Relaxed structures: Fm-3m Yb(110) on Im-3m W(110)

2 cells of Yb(110) on 6 of W(110), with [001] along [1-1-1]; the film is strained by +2.3% and +2.3% in the plane and −0.9% along its normal. The learned potential PET-MAD placed the film on the substrate, for up to three pairs of terminations. DFT then relaxed up to 6 Å on each side of the interface, with the rest of the substrate held and the rest of the film rigid, and the same atoms of each slab alone.

The interface (W36Yb14), relaxed in r2SCAN+rVV10:
50
Lattice="-5.4713 0 0 0 -7.7376 0 0 0 38.4" pbc="T T F"
W -4.559 -6.445 6.959
W -1.823 -6.445 6.959
W -5.47 -3.866 6.959
W -2.735 -3.866 6.959
W -3.647 -1.287 6.959
W -0.911 -1.287 6.959
W -5.47 -7.736 9.11
W -2.734 -7.736 9.11
W -3.646 -5.157 9.11
W -0.911 -5.157 9.11
W -4.558 -2.578 9.11
W -1.823 -2.578 9.11
W -4.559 -6.448 11.338
W -1.824 -6.448 11.338
W -2.736 -3.869 11.338
W 0 -3.869 11.338
W -3.647 -1.29 11.338
W -0.912 -1.29 11.338
W -2.735 -7.736 13.572
W -3.647 -5.158 13.572
W -0.912 -5.161 13.569
W -4.559 -2.578 13.572
W -1.823 -2.575 13.569
W -0.001 0 13.573
W -4.563 -6.45 15.806
W -1.815 -6.45 15.817
W -2.724 -3.874 15.806
W -0.01 -3.86 15.806
W -3.643 -1.284 15.806
W -0.92 -1.284 15.817
W -3.604 -5.122 17.937
W -4.602 -2.61 17.934
W -5.459 -7.724 18.045
W -2.748 -0.008 18.044
W -0.892 -5.178 18.067
W -1.843 -2.553 18.067
Yb -4.211 -5.946 20.482
Yb -4.026 -1.786 20.483
Yb -1.382 -7.735 20.89
Yb -1.386 -3.868 20.873
Yb -4.12 -3.857 23.332
Yb -4.119 -7.726 23.366
Yb -1.383 -5.791 24.694
Yb -1.383 -1.922 24.694
Yb -4.118 -7.721 26.695
Yb -4.118 -3.852 26.695
Yb -1.382 -5.79 28.608
Yb -1.382 -1.921 28.608
Yb -4.115 -7.728 30.528
Yb -4.115 -3.86 30.528

The strained slab of Fm-3m Yb(110) alone (Yb14), relaxed in r2SCAN+rVV10:
14
Lattice="-5.4713 0 0 0 -7.7376 0 0 0 25.6" pbc="T T F"
Yb -4.101 -7.584 7.461
Yb -4.101 -3.715 7.461
Yb -1.365 -5.649 9.234
Yb -1.365 -1.78 9.234
Yb -4.101 -7.582 11.024
Yb -4.101 -3.713 11.024
Yb -1.366 -5.646 12.785
Yb -1.366 -1.778 12.785
Yb -4.101 -7.577 14.786
Yb -4.101 -3.708 14.786
Yb -1.364 -5.646 16.698
Yb -1.364 -1.777 16.698
Yb -4.097 -7.584 18.618
Yb -4.097 -3.715 18.618
